Relaxed structures from a DFT study of interstitial H near the interface of Si4O5N2 on Si(001)

They can include metastable forms and reference structures, such as a clean host or a free molecule. Learned potentials proposed many of the starting structures, and made any amorphous part.

A periodic cell (H7N22O54Si154, charge -1), relaxed in r2SCAN:
237
Lattice="11.5491 0 0 0 11.5491 0 -0.5436 -0.5228 28.8671" pbc="T T T"
O 10.907 7.287 0.169
O 0.388 11.348 0.291
O 3.297 11.321 0.32
Si 10.293 11.422 0.491
Si 9.294 3.84 0.568
O 5.139 6.017 0.589
Si 4.939 11.243 0.63
Si 2.189 3.554 0.652
Si 4.562 7.527 0.65
Si 5.193 3.277 0.829
Si 9.461 7.445 1.006
Si 2.261 7.581 1.011
Si 1.837 11.347 1.115
Si 9.552 1.787 1.809
O 5.546 8.065 1.833
Si 5.462 5.231 2.036
Si 1.779 5.519 2.016
Si 9.54 9.581 1.951
Si 5.478 1.449 2.134
Si 1.826 1.823 2.226
Si 9.366 5.512 2.227
Si 5.521 9.655 2.288
Si 1.805 9.418 2.371
Si 7.574 1.716 3.261
Si 11.342 1.855 3.409
Si 7.378 5.599 3.415
Si 11.391 5.553 3.424
Si 7.606 9.648 3.385
Si 3.635 5.552 3.499
Si 11.325 9.452 3.506
Si 3.684 1.72 3.624
Si 3.673 9.559 3.735
Si 7.483 3.644 4.732
Si 7.486 7.605 4.699
Si 7.57 -0.071 4.814
Si 11.341 7.495 4.805
Si 11.349 11.443 4.778
Si 3.684 3.68 4.91
Si 11.365 3.698 4.857
Si 3.681 7.504 4.866
Si 3.625 11.443 5.043
Si 9.394 7.527 6.131
Si 9.463 -0.111 6.189
Si 1.732 3.678 6.234
Si 5.628 3.667 6.21
Si 9.4 3.695 6.162
Si 1.719 7.529 6.18
Si 5.623 7.548 6.172
Si 1.653 11.431 6.248
Si 5.641 11.423 6.21
Si 5.632 5.623 7.544
Si 9.403 5.626 7.538
Si 1.693 9.47 7.528
Si 5.595 9.476 7.532
Si 9.429 9.472 7.505
Si 1.708 1.775 7.609
Si 5.608 1.761 7.586
Si 9.438 1.787 7.569
Si 1.729 5.625 7.573
Si 3.664 1.748 8.916
Si 7.516 1.755 8.937
Si 3.682 5.631 8.91
Si 7.514 5.628 8.942
Si 11.339 5.63 8.923
Si 3.635 9.491 8.861
Si 7.51 9.483 8.888
Si 11.344 9.481 8.897
Si 11.349 1.775 8.956
Si 3.644 7.596 10.248
Si -0.188 -0.167 10.307
Si 3.647 -0.176 10.276
Si 7.496 -0.173 10.302
Si -0.19 3.694 10.289
Si 3.667 3.674 10.253
Si 7.501 3.68 10.268
Si -0.188 7.587 10.27
Si 7.503 7.586 10.267
Si 9.416 3.648 11.605
Si 1.756 3.657 11.63
Si 5.577 3.686 11.624
Si 9.433 7.616 11.606
Si 5.562 7.655 11.611
Si 1.756 -0.177 11.681
Si 5.548 -0.161 11.663
Si 9.426 -0.171 11.656
Si 1.736 7.556 11.654
Si 9.451 5.63 12.814
Si 5.495 5.69 12.852
Si 1.744 1.749 13.048
Si 9.412 1.743 13.016
Si 5.538 1.762 13.015
Si 1.741 5.583 12.961
Si 1.792 9.46 13.082
Si 5.595 9.522 13.114
Si 9.432 9.492 13.067
Si 7.487 5.773 14.02
Si -0.247 5.431 14.211
Si 3.663 5.638 14.335
Si -0.217 1.693 14.375
Si 7.466 1.744 14.366
Si -0.169 9.401 14.397
Si 3.662 1.848 14.45
Si 3.698 9.451 14.544
Si 7.542 9.627 14.513
Si 7.332 3.874 15.29
Si -0.12 7.338 15.52
Si 7.505 7.539 15.572
Si -0.242 3.591 15.736
Si -0.188 -0.235 15.783
Si 3.735 -0.083 15.808
Si 3.544 3.811 15.823
Si 3.7 7.453 15.885
Si 7.62 0.009 16.043
Si 9.107 3.855 16.71
Si 9.474 7.079 16.735
Si 5.608 4.428 16.788
Si 5.761 6.785 16.939
Si 1.741 0.195 17.004
H 1.677 1.691 16.988
Si 1.66 6.819 16.968
Si 5.584 -0.015 17.312
Si 1.569 4.303 17.284
N 9.31 5.426 17.402
Si 9.691 -0.001 17.46
O 8.329 2.755 17.754
H 0.368 4.262 18.179
O 1.359 7.866 18.232
O 5.382 10.13 18.207
O 6.073 3.963 18.341
N 5.678 1.355 18.449
N 9.7 7.673 18.367
O 10.287 1.145 18.514
O 2.49 3.562 18.534
O 6.265 6.989 18.501
O 9.447 10.286 18.458
Si 6.935 2.611 18.595
Si 9.66 6.057 18.93
Si 1.871 -0.018 19.342
Si 9.363 8.972 19.392
O 11.081 5.623 19.526
O 3.427 8.695 19.55
Si 4.442 9.964 19.545
N 3.584 -0.076 19.614
Si 1.816 8.406 19.676
Si 4.58 1.337 19.826
N 1.097 1.53 19.932
Si 7.115 7.082 19.877
Si 10.922 1.372 20.01
Si 2.045 3.057 20.013
N 7.79 8.679 20.015
N 1.204 10.026 20.046
O 7.451 2.319 20.1
N 8.459 5.948 20.122
N 3.536 2.5 20.688
O 1.384 7.158 20.71
O 10.368 9.069 20.724
O 7.612 -0.309 20.817
Si 0.466 5.761 20.821
O 5.418 9.731 20.817
O 10.646 0.049 20.899
O 10.197 2.547 20.877
O 1.361 4.353 20.86
H 6.127 6.871 20.939
Si 7.022 9.755 21.074
Si 7.105 1.183 21.227
Si -0.095 10.226 21.154
N 5.433 1.133 21.369
Si 9.028 5.664 21.714
H 3.026 0.415 22.14
Si 3.945 1.556 22.12
N 10.767 5.875 22.052
Si 9.298 2.696 22.239
O 8.648 4.171 22.213
O 8.061 1.657 22.443
O 8.112 6.694 22.574
O 7.313 9.273 22.613
O 0.525 10.373 22.667
Si 7.233 7.816 23.318
O 5.644 7.423 23.375
O 10.214 2.473 23.549
O 3.975 2.023 23.686
H 1.267 4.737 23.745
Si 10.959 6.155 23.733
O 10.789 7.739 24.093
Si 0.996 10.888 24.155
H 7.073 4.384 24.337
N 0.864 5.462 24.324
O 3.226 8.089 24.341
O 2.501 -0.072 24.392
O 9.651 5.524 24.482
O 0.047 0.553 24.632
Si 4.708 7.511 24.69
Si 3.575 1.024 24.94
Si 10.486 1.68 24.926
N 7.834 7.749 24.927
N 0.873 9.483 25.126
N 7.107 4.951 25.173
Si 8.383 6.086 25.322
O 4.9 0.245 25.45
O 4.597 6.026 25.378
Si 10.901 8.756 25.353
O 9.787 9.92 25.437
Si 2.194 8.505 25.544
O 9.196 0.932 25.572
N 5.376 8.617 25.827
O 10.988 2.787 25.982
Si 1.35 5.553 25.975
Si 7.058 8.831 26.039
N 7.27 10.554 26.029
O 3.024 1.944 26.153
Si 5.73 5.142 26.169
O 1.81 7.082 26.226
Si 8.896 11.03 26.231
O 2.477 4.472 26.406
Si 5.93 -0.09 26.67
O 10.878 7.923 26.737
O 2.957 9.386 26.655
N 5.094 3.67 26.797
N 8.865 6.158 26.95
Si 3.4 3.285 27.021
N 0.003 5.26 27.015
Si 4.449 9.098 27.176
O 6.485 1.294 27.311
Si -0.399 3.618 27.349
O 6.289 6.032 27.42
Si 10.454 6.514 27.431
O 7.449 8.382 27.559
O 9.225 11.042 27.824
Si 6.075 2.751 27.931
N 5.102 10.527 27.895
Si 7.62 6.795 27.952
O 0.724 2.83 28.191
O 4.36 7.878 28.216
O 9.892 3.599 28.331
O 7.432 3.446 28.469
H 1.202 7.305 28.522
N 3.187 2.985 28.736

A periodic cell (H7N22O54Si154, charge -1), relaxed in r2SCAN:
237
Lattice="11.5491 0 0 0 11.5491 0 -0.5436 -0.5228 28.8671" pbc="T T T"
O 10.903 7.293 0.155
O 0.389 11.343 0.294
O 3.297 11.318 0.319
Si 10.293 11.413 0.493
Si 2.189 3.553 0.642
Si 9.291 3.841 0.569
O 5.144 6.019 0.587
Si 4.566 7.53 0.647
Si 4.941 11.248 0.621
Si 5.191 3.281 0.818
Si 9.46 7.443 0.998
Si 2.266 7.581 1.01
Si 1.839 11.344 1.116
Si 9.555 1.784 1.807
O 5.551 8.068 1.829
Si 5.465 5.23 2.034
Si 1.785 5.517 2.015
Si 9.545 9.573 1.957
Si 5.48 1.453 2.127
Si 1.831 1.822 2.223
Si 9.367 5.513 2.227
Si 5.529 9.658 2.283
Si 1.812 9.416 2.374
Si 7.577 1.712 3.261
Si 11.348 1.85 3.407
Si 11.395 5.548 3.423
Si 7.381 5.596 3.418
Si 7.61 9.644 3.389
Si 3.641 5.55 3.501
Si 11.333 9.445 3.509
Si 3.691 1.716 3.624
Si 3.683 9.556 3.736
Si 7.49 3.639 4.735
Si 7.491 7.6 4.706
Si 7.578 -0.075 4.818
Si 11.35 7.487 4.809
Si 11.359 11.437 4.779
Si 3.693 3.676 4.913
Si 11.373 3.692 4.857
Si 3.692 7.502 4.871
Si 3.637 11.439 5.048
Si 9.403 7.519 6.136
Si 1.741 3.671 6.237
Si 5.638 3.66 6.218
Si 9.41 3.688 6.164
Si 1.73 7.521 6.186
Si 5.633 7.543 6.185
Si 5.653 11.416 6.223
Si 9.475 11.43 6.191
Si 1.663 11.423 6.252
Si 9.416 5.617 7.543
Si 1.705 9.462 7.535
Si 9.444 9.464 7.508
Si 1.72 1.768 7.614
Si 5.623 1.755 7.599
Si 9.453 1.778 7.571
Si 1.741 5.616 7.58
Si 5.645 5.614 7.556
Si 5.612 9.469 7.552
Si 3.674 1.738 8.927
Si 7.538 1.744 8.947
Si 3.693 5.62 8.921
Si 11.352 5.62 8.931
Si 3.644 9.481 8.873
Si 7.537 9.471 8.906
Si 11.355 9.47 8.907
Si 11.362 1.766 8.962
Si 7.532 5.616 8.954
Si -0.177 -0.176 10.315
Si 3.653 -0.185 10.29
Si 7.524 -0.182 10.317
Si -0.174 3.682 10.3
Si 3.681 3.663 10.267
Si 7.531 3.667 10.282
Si -0.174 7.574 10.281
Si 3.656 7.584 10.26
Si 7.534 7.569 10.285
Si 1.768 3.649 11.648
Si 9.445 3.641 11.633
Si 5.603 3.666 11.626
Si 5.583 7.644 11.611
Si 9.463 7.593 11.64
Si 1.757 -0.193 11.698
Si 5.566 -0.184 11.661
Si 9.452 -0.181 11.684
Si 1.747 7.545 11.669
Si 5.54 5.675 12.842
Si 9.508 5.609 12.869
Si 5.562 1.735 13.011
Si 9.44 1.738 13.048
Si 1.753 5.574 12.982
Si 1.743 1.737 13.064
Si 1.785 9.444 13.103
Si 5.607 9.505 13.12
Si 9.463 9.478 13.093
Si 7.522 5.765 14.034
Si -0.197 5.468 14.302
Si 3.704 5.655 14.307
Si -0.197 1.677 14.437
Si 7.478 1.715 14.377
Si 3.679 1.789 14.435
Si -0.157 9.344 14.45
Si 3.704 9.424 14.541
Si 7.555 9.607 14.515
Si 7.324 3.85 15.281
Si 7.56 7.53 15.589
Si 3.605 3.785 15.738
Si 0.016 7.335 15.671
Si -0.187 -0.27 15.807
Si 3.723 -0.124 15.82
Si -0.271 3.579 15.817
Si 3.733 7.435 15.879
Si 7.615 -0.023 16.055
Si 9.071 3.854 16.734
Si 5.616 4.444 16.789
Si 9.535 7.087 16.751
Si 5.791 6.799 16.921
Si 1.734 0.159 17.035
H 1.72 1.655 17.016
Si 1.675 4.346 17.027
Si 5.57 -0.04 17.313
Si 1.885 6.804 17.251
N 9.281 5.424 17.395
Si 9.679 -0.041 17.474
O 8.304 2.757 17.774
O 1.232 8.093 18.171
O 5.349 10.125 18.23
O 6.043 3.96 18.341
N 5.645 1.353 18.427
H 2.769 6.354 18.434
N 9.725 7.634 18.415
O 10.239 1.117 18.534
O 1.957 3.641 18.507
O 6.271 6.981 18.492
O 9.444 10.245 18.469
Si 6.901 2.605 18.597
Si 9.666 6.006 18.93
Si 1.822 -0.022 19.378
O 11.1 5.447 19.445
Si 9.361 8.94 19.419
N 3.544 -0.071 19.62
O 3.364 8.717 19.581
Si 4.397 9.963 19.562
Si 1.745 8.443 19.658
Si 4.528 1.345 19.786
Si 7.112 7.063 19.871
Si 10.85 1.343 20.039
N 1.025 1.507 19.976
Si 1.909 3.059 20.01
N 7.774 8.666 20.023
O 7.401 2.322 20.105
N 8.457 5.917 20.119
N 1.159 10.057 20.103
N 3.47 2.548 20.571
O 1.29 7.157 20.645
O 7.538 -0.299 20.815
Si 0.429 5.734 20.783
O 10.341 9.056 20.767
O 5.383 9.719 20.826
O 10.557 0.035 20.941
O 10.128 2.535 20.884
O 1.324 4.336 20.941
H 6.122 6.833 20.925
Si 6.989 9.748 21.07
Si 7.035 1.193 21.231
Si -0.146 10.233 21.195
N 5.356 1.182 21.345
Si 8.999 5.65 21.717
N 10.735 5.878 22.016
H 2.883 0.546 22.09
Si 3.865 1.633 22.065
O 8.611 4.168 22.241
Si 9.24 2.683 22.255
O 7.986 1.662 22.455
O 8.091 6.698 22.561
O 7.294 9.278 22.61
O 0.473 10.397 22.702
Si 7.218 7.821 23.311
O 5.631 7.424 23.368
O 3.938 2.058 23.646
O 10.17 2.443 23.551
H 1.294 4.789 23.699
Si 10.95 6.169 23.7
O 10.79 7.755 24.062
Si 0.987 10.906 24.174
H 7.063 4.397 24.319
N 0.849 5.469 24.302
O 3.216 8.095 24.336
O 2.501 -0.061 24.367
O 9.646 5.544 24.462
O 0.054 0.575 24.673
Si 4.696 7.514 24.683
Si 3.571 1.047 24.905
Si 10.467 1.682 24.939
N 7.824 7.754 24.918
N 0.868 9.493 25.133
N 7.102 4.956 25.161
Si 8.377 6.092 25.309
Si 10.895 8.761 25.334
O 4.902 0.273 25.416
O 4.589 6.029 25.37
O 9.778 9.924 25.424
Si 2.185 8.509 25.542
O 9.186 0.931 25.591
N 5.367 8.621 25.819
O 10.957 2.807 25.98
Si 1.339 5.555 25.955
Si 7.049 8.833 26.031
N 7.26 10.556 26.02
O 3.022 1.955 26.13
Si 5.726 5.147 26.158
O 1.802 7.082 26.216
Si 8.888 11.023 26.233
O 2.469 4.476 26.387
Si 5.919 -0.079 26.647
O 10.866 7.922 26.713
O 2.95 9.384 26.654
N 5.09 3.675 26.786
N 8.859 6.158 26.938
Si 3.395 3.291 27.006
N -0.003 5.265 27.002
Si 4.444 9.102 27.17
O 6.478 1.299 27.296
Si -0.406 3.628 27.348
O 6.284 6.034 27.412
Si 10.448 6.517 27.417
O 7.443 8.383 27.55
O 9.219 11.018 27.827
Si 6.073 2.755 27.92
Si 7.616 6.796 27.942
N 5.091 10.539 27.878
O 0.721 2.834 28.181
O 4.364 7.886 28.215
O 9.898 3.617 28.346
O 7.435 3.441 28.46
H 1.203 7.303 28.522
N 3.186 2.987 28.722

A periodic cell (H7N22O54Si154, charge +1), relaxed in r2SCAN:
237
Lattice="11.5491 0 0 0 11.5491 0 -0.5436 -0.5228 28.8671" pbc="T T T"
O 10.909 7.298 0.179
O 3.302 11.326 0.323
O 0.393 11.352 0.299
Si 10.3 11.42 0.506
Si 9.294 3.844 0.569
O 5.144 6.024 0.587
Si 4.944 11.255 0.626
Si 2.191 3.554 0.657
Si 4.569 7.536 0.651
Si 5.19 3.279 0.828
Si 9.463 7.452 1.018
Si 2.269 7.587 1.013
Si 1.844 11.35 1.119
Si 9.559 1.791 1.812
O 5.555 8.071 1.835
Si 5.466 5.235 2.032
Si 1.789 5.524 2.019
Si 9.549 9.584 1.967
Si 5.484 1.456 2.137
Si 1.834 1.824 2.234
Si 9.376 5.514 2.23
Si 5.534 9.662 2.283
Si 1.814 9.421 2.376
Si 7.582 1.718 3.262
Si 11.35 1.857 3.412
Si 7.385 5.6 3.414
Si 11.402 5.556 3.426
Si 7.613 9.652 3.39
Si 3.645 5.558 3.501
Si 11.337 9.454 3.515
Si 3.694 1.722 3.629
Si 3.686 9.563 3.734
Si 7.493 3.647 4.731
Si 7.495 7.606 4.7
Si 7.58 -0.068 4.818
Si 11.353 7.495 4.81
Si 11.36 11.446 4.783
Si 3.696 3.685 4.911
Si 11.376 3.701 4.858
Si 3.695 7.51 4.867
Si 3.638 11.444 5.047
Si 9.403 7.527 6.132
Si 9.474 -0.111 6.192
Si 1.744 3.68 6.233
Si 5.641 3.669 6.211
Si 9.411 3.697 6.16
Si 1.734 7.53 6.182
Si 5.637 7.551 6.177
Si 5.654 11.424 6.215
Si 1.665 11.432 6.25
Si 5.646 5.624 7.545
Si 9.416 5.626 7.536
Si 1.708 9.471 7.529
Si 5.614 9.477 7.54
Si 9.441 9.472 7.506
Si 1.724 1.778 7.609
Si 5.623 1.764 7.587
Si 9.452 1.79 7.567
Si 1.744 5.625 7.573
Si 3.68 1.75 8.917
Si 7.533 1.756 8.937
Si 3.698 5.63 8.91
Si 7.53 5.627 8.944
Si 11.353 5.628 8.918
Si 3.65 9.492 8.862
Si 7.53 9.484 8.9
Si 11.357 9.48 8.897
Si 11.364 1.776 8.953
Si 3.662 7.594 10.246
Si -0.174 -0.166 10.303
Si 3.665 -0.174 10.275
Si 7.52 -0.165 10.307
Si -0.175 3.694 10.287
Si 3.688 3.675 10.255
Si 7.518 3.679 10.27
Si -0.173 7.582 10.265
Si 7.523 7.58 10.274
Si 9.435 3.643 11.606
Si 1.773 3.656 11.625
Si 5.597 3.68 11.629
Si 1.751 7.558 11.645
Si 9.458 7.614 11.613
Si 5.577 7.653 11.612
Si 1.769 -0.179 11.672
Si 5.569 -0.169 11.658
Si 9.451 -0.161 11.666
Si 9.464 5.622 12.816
Si 5.534 5.686 12.855
Si 1.754 1.748 13.039
Si 5.571 1.75 13.014
Si 9.434 1.753 13.035
Si 1.76 5.585 12.952
Si 1.806 9.459 13.071
Si 5.621 9.517 13.111
Si 9.448 9.496 13.066
Si 7.517 5.776 14.043
Si -0.226 5.468 14.208
Si 3.687 5.66 14.324
Si -0.184 1.687 14.398
Si 7.486 1.714 14.384
Si 3.675 1.785 14.428
Si -0.15 9.436 14.388
Si 3.714 9.456 14.519
Si 7.564 9.612 14.516
Si 7.336 3.855 15.28
Si -0.129 7.382 15.513
Si 7.549 7.539 15.605
Si -0.294 3.609 15.738
Si -0.183 -0.226 15.811
Si 3.735 -0.115 15.823
Si 3.66 3.763 15.761
Si 3.756 7.478 15.872
Si 7.627 -0.032 16.057
Si 9.073 3.851 16.744
Si 5.652 4.449 16.815
Si 9.512 7.071 16.793
Si 1.677 4.404 16.864
Si 1.695 6.909 16.889
Si 1.749 0.185 17.033
Si 5.795 6.799 16.959
H 1.759 1.69 17.097
Si 5.588 -0.059 17.304
N 9.343 5.403 17.432
Si 9.68 -0.061 17.479
O 8.32 2.747 17.774
O 5.365 10.099 18.214
O 1.377 7.753 18.268
N 5.653 1.336 18.418
O 6.064 3.945 18.358
N 9.81 7.608 18.44
O 10.238 1.098 18.543
O 6.299 6.958 18.519
O 9.497 10.207 18.465
Si 6.917 2.582 18.602
O 1.55 3.862 18.611
H 0.74 4.409 18.866
Si 9.722 5.986 18.969
Si 1.844 -0.09 19.364
Si 9.401 8.916 19.437
O 11.178 5.401 19.502
N 3.559 -0.119 19.621
O 3.416 8.65 19.56
Si 4.434 9.922 19.556
Si 1.814 8.346 19.704
Si 4.538 1.307 19.769
Si 7.15 7.044 19.899
N 1.026 1.46 19.978
N 7.809 8.649 20.02
Si 10.836 1.288 20.053
O 7.424 2.294 20.101
Si 1.867 2.981 20.132
N 8.507 5.905 20.139
N 1.183 9.961 20.059
N 3.474 2.542 20.509
O 1.368 7.086 20.728
O 7.545 -0.314 20.806
O 10.381 8.995 20.782
O 5.413 9.686 20.817
O 10.59 -0.04 20.921
O 10.141 2.484 20.904
Si 0.446 5.713 20.914
H 6.154 6.806 20.943
O 1.309 4.267 21.043
Si 7.019 9.727 21.077
Si 7.048 1.175 21.234
Si -0.1 10.169 21.201
N 5.36 1.184 21.322
Si 9 5.638 21.762
H 2.871 0.574 22.058
Si 3.885 1.629 22.068
N 10.733 5.872 22.066
O 8.616 4.143 22.234
Si 9.244 2.661 22.279
O 7.988 1.639 22.462
O 8.082 6.694 22.562
O 7.322 9.266 22.61
O 0.556 10.373 22.674
Si 7.221 7.818 23.338
O 5.633 7.435 23.372
O 3.958 2.059 23.633
O 10.178 2.447 23.565
H 1.099 4.599 23.842
Si 10.947 6.168 23.763
O 10.804 7.752 24.097
Si 1.014 10.9 24.172
O 2.523 -0.051 24.349
N 0.852 5.456 24.321
O 3.223 8.105 24.336
H 7.072 4.373 24.362
O 9.623 5.536 24.467
O 0.06 0.568 24.623
Si 4.7 7.522 24.696
Si 3.586 1.053 24.914
N 7.83 7.755 24.934
Si 10.492 1.678 24.954
N 0.877 9.501 25.135
N 7.096 4.961 25.183
Si 8.369 6.092 25.342
O 4.918 0.287 25.417
O 4.59 6.039 25.382
Si 10.905 8.771 25.367
O 9.787 9.93 25.437
Si 2.196 8.515 25.546
O 9.213 0.936 25.61
N 5.374 8.631 25.825
O 11.012 2.808 25.97
Si 1.343 5.558 25.983
Si 7.054 8.843 26.047
N 7.27 10.565 26.024
O 3.023 1.969 26.119
Si 5.72 5.156 26.18
O 1.796 7.089 26.206
Si 8.896 11.029 26.251
O 2.47 4.479 26.406
Si 5.93 -0.068 26.658
O 10.878 7.93 26.741
O 2.956 9.392 26.657
N 5.089 3.681 26.8
Si 3.397 3.294 27.021
N -0.001 5.267 27.026
N 8.865 6.168 26.96
Si 4.449 9.113 27.179
O 6.491 1.312 27.299
Si -0.399 3.624 27.356
O 6.286 6.05 27.423
Si 10.454 6.523 27.444
O 7.448 8.395 27.564
O 9.22 11.021 27.841
Si 6.074 2.761 27.934
N 5.096 10.552 27.881
Si 7.618 6.808 27.965
O 0.716 2.831 28.202
O 4.367 7.896 28.221
O 9.876 3.591 28.313
O 7.422 3.461 28.485
H 1.207 7.31 28.525
N 3.184 2.98 28.731

A periodic cell (H7N22O54Si154, charge +1), relaxed in r2SCAN:
237
Lattice="11.5491 0 0 0 11.5491 0 -0.5436 -0.5228 28.8671" pbc="T T T"
O 10.906 7.28 0.177
O 0.391 11.337 0.305
O 3.3 11.312 0.332
Si 10.297 11.407 0.502
Si 9.291 3.832 0.578
O 5.147 6.009 0.6
Si 4.941 11.236 0.635
Si 2.189 3.544 0.661
Si 4.566 7.519 0.661
Si 5.192 3.269 0.835
Si 9.461 7.433 1.014
Si 2.264 7.572 1.016
Si 1.841 11.337 1.124
Si 9.553 1.776 1.814
O 5.542 8.054 1.853
Si 5.465 5.221 2.044
Si 1.782 5.511 2.024
Si 9.543 9.568 1.961
Si 5.479 1.442 2.142
Si 1.829 1.812 2.236
Si 9.368 5.502 2.237
Si 5.524 9.647 2.294
Si 1.809 9.407 2.379
Si 7.577 1.706 3.265
Si 11.344 1.845 3.413
Si 11.394 5.544 3.431
Si 7.38 5.591 3.423
Si 7.609 9.639 3.391
Si 3.638 5.545 3.507
Si 11.329 9.441 3.513
Si 3.688 1.71 3.632
Si 3.677 9.551 3.743
Si 7.487 3.634 4.736
Si 7.488 7.597 4.705
Si 7.573 -0.08 4.819
Si 11.344 7.485 4.812
Si 11.352 11.434 4.782
Si 3.688 3.672 4.916
Si 11.368 3.688 4.862
Si 3.685 7.497 4.873
Si 3.629 11.434 5.052
Si 9.395 7.519 6.135
Si 1.735 3.668 6.237
Si 5.633 3.656 6.215
Si 9.404 3.686 6.163
Si 1.723 7.519 6.185
Si 5.628 7.54 6.18
Si 5.647 11.412 6.217
Si 9.467 11.429 6.192
Si 1.655 11.422 6.252
Si 5.636 5.612 7.548
Si 9.405 5.616 7.539
Si 1.695 9.461 7.531
Si 5.602 9.466 7.542
Si 9.432 9.465 7.507
Si 1.713 1.766 7.612
Si 5.615 1.75 7.591
Si 9.443 1.779 7.57
Si 1.732 5.614 7.576
Si 3.67 1.736 8.918
Si 7.525 1.745 8.942
Si 3.687 5.62 8.911
Si 7.519 5.619 8.946
Si 11.34 5.62 8.922
Si 3.636 9.481 8.862
Si 7.52 9.476 8.898
Si 11.345 9.472 8.899
Si 11.353 1.765 8.956
Si 3.649 7.584 10.246
Si -0.186 -0.176 10.308
Si 3.651 -0.187 10.277
Si 7.507 -0.178 10.312
Si -0.189 3.683 10.287
Si 3.677 3.663 10.253
Si 7.504 3.671 10.271
Si -0.187 7.575 10.268
Si 7.511 7.575 10.271
Si 1.76 3.643 11.622
Si 9.421 3.633 11.607
Si 5.583 3.679 11.631
Si 1.737 7.55 11.647
Si 9.443 7.609 11.614
Si 5.567 7.66 11.605
Si 1.756 -0.197 11.677
Si 5.553 -0.173 11.661
Si 9.439 -0.187 11.671
Si 9.443 5.614 12.815
Si 5.522 5.697 12.842
Si 1.757 5.571 12.946
Si 1.742 1.736 13.036
Si 5.548 1.748 13.014
Si 9.394 1.737 13.029
Si 1.797 9.444 13.082
Si 5.612 9.517 13.117
Si 9.44 9.477 13.087
Si 7.497 5.784 14.043
Si -0.234 5.452 14.197
Si 3.682 5.686 14.313
Si -0.207 1.585 14.375
Si 7.455 1.707 14.396
Si 3.655 1.776 14.433
Si -0.152 9.382 14.409
Si 3.707 9.468 14.528
Si 7.55 9.621 14.53
Si 7.255 3.86 15.261
Si 10.984 3.531 15.582
Si -0.13 7.321 15.551
Si 7.534 7.543 15.604
Si 3.65 3.79 15.714
Si -0.195 -0.286 15.836
Si 3.719 -0.108 15.843
Si 3.758 7.493 15.879
Si 7.607 -0.023 16.082
H 0.553 3.858 16.725
Si 8.947 3.86 16.76
Si 5.611 4.458 16.824
Si 9.483 7.061 16.801
Si 1.73 0.188 17.047
H 1.691 1.687 17.033
Si 5.79 6.806 16.971
Si 1.715 6.956 16.958
Si 2.01 4.512 17.225
Si 5.564 -0.05 17.339
N 9.299 5.394 17.43
Si 9.67 -0.051 17.501
O 8.261 2.734 17.785
O 1.35 7.907 18.24
O 5.346 10.096 18.223
O 6.022 3.943 18.36
N 9.773 7.607 18.435
O 10.245 1.116 18.538
N 5.628 1.331 18.462
O 6.29 6.96 18.525
O 9.475 10.214 18.474
Si 6.87 2.58 18.638
O 2.138 3.737 18.638
Si 9.704 5.978 18.974
Si 1.843 -0.052 19.389
Si 9.387 8.918 19.443
O 11.145 5.419 19.471
N 3.555 -0.118 19.642
O 3.408 8.653 19.587
Si 4.424 9.924 19.578
Si 1.797 8.387 19.721
Si 4.541 1.295 19.847
Si 7.139 7.041 19.913
Si 10.868 1.332 20.047
N 1.05 1.506 19.961
N 7.801 8.643 20.031
O 7.393 2.307 20.132
Si 1.955 3.03 20.113
N 8.483 5.895 20.14
N 1.182 9.999 20.085
N 3.5 2.497 20.648
O 1.347 7.094 20.678
O 7.571 -0.322 20.807
Si 0.437 5.694 20.844
O 10.373 9.025 20.778
O 5.417 9.688 20.827
O 10.606 0.002 20.916
O 10.144 2.512 20.896
H 6.135 6.809 20.95
O 1.325 4.29 21.01
Si 7.022 9.728 21.089
Si -0.111 10.2 21.21
Si 7.063 1.159 21.259
N 5.384 1.118 21.384
Si 9.006 5.631 21.757
N 10.741 5.862 22.044
H 2.935 0.471 22.133
Si 3.903 1.57 22.136
O 8.616 4.141 22.245
Si 9.262 2.665 22.28
O 8.021 1.626 22.469
O 8.087 6.691 22.56
O 7.322 9.263 22.621
O 0.525 10.379 22.696
Si 7.225 7.809 23.34
O 5.637 7.426 23.378
O 10.199 2.44 23.564
O 3.959 2.029 23.692
Si 10.955 6.154 23.739
H 1.199 4.667 23.779
O 10.799 7.738 24.084
Si 1.003 10.886 24.194
H 7.068 4.365 24.349
N 0.855 5.45 24.321
O 3.223 8.086 24.347
O 2.512 -0.079 24.395
O 9.633 5.526 24.461
O 0.057 0.555 24.658
Si 4.702 7.504 24.7
N 7.833 7.738 24.937
Si 3.578 1.02 24.958
Si 10.484 1.668 24.956
N 0.873 9.476 25.144
N 7.101 4.941 25.178
Si 8.376 6.072 25.335
O 4.911 0.25 25.449
O 4.593 6.017 25.379
Si 10.899 8.748 25.359
O 9.786 9.912 25.434
O 9.197 0.919 25.594
Si 2.194 8.495 25.556
N 5.375 8.607 25.836
O 10.983 2.791 25.99
Si 1.345 5.54 25.979
N 7.27 10.542 26.036
Si 7.056 8.821 26.053
O 3.02 1.934 26.167
Si 5.723 5.133 26.176
O 1.803 7.069 26.223
Si 8.896 11.014 26.245
O 2.471 4.458 26.403
Si 5.934 -0.094 26.677
O 10.87 7.908 26.734
O 2.957 9.372 26.668
N 5.09 3.661 26.804
Si 3.396 3.279 27.032
N 0.002 5.25 27.024
N 8.864 6.14 26.957
Si 4.45 9.09 27.187
O 6.491 1.287 27.319
Si -0.4 3.612 27.365
O 6.285 6.025 27.424
Si 10.453 6.502 27.44
O 7.452 8.369 27.569
O 9.227 11.016 27.836
Si 6.076 2.744 27.937
N 5.101 10.523 27.9
Si 7.618 6.781 27.96
O 0.721 2.818 28.203
O 4.37 7.875 28.233
O 9.891 3.593 28.346
O 7.429 3.442 28.482
H 1.201 7.296 28.53
N 3.186 2.98 28.746
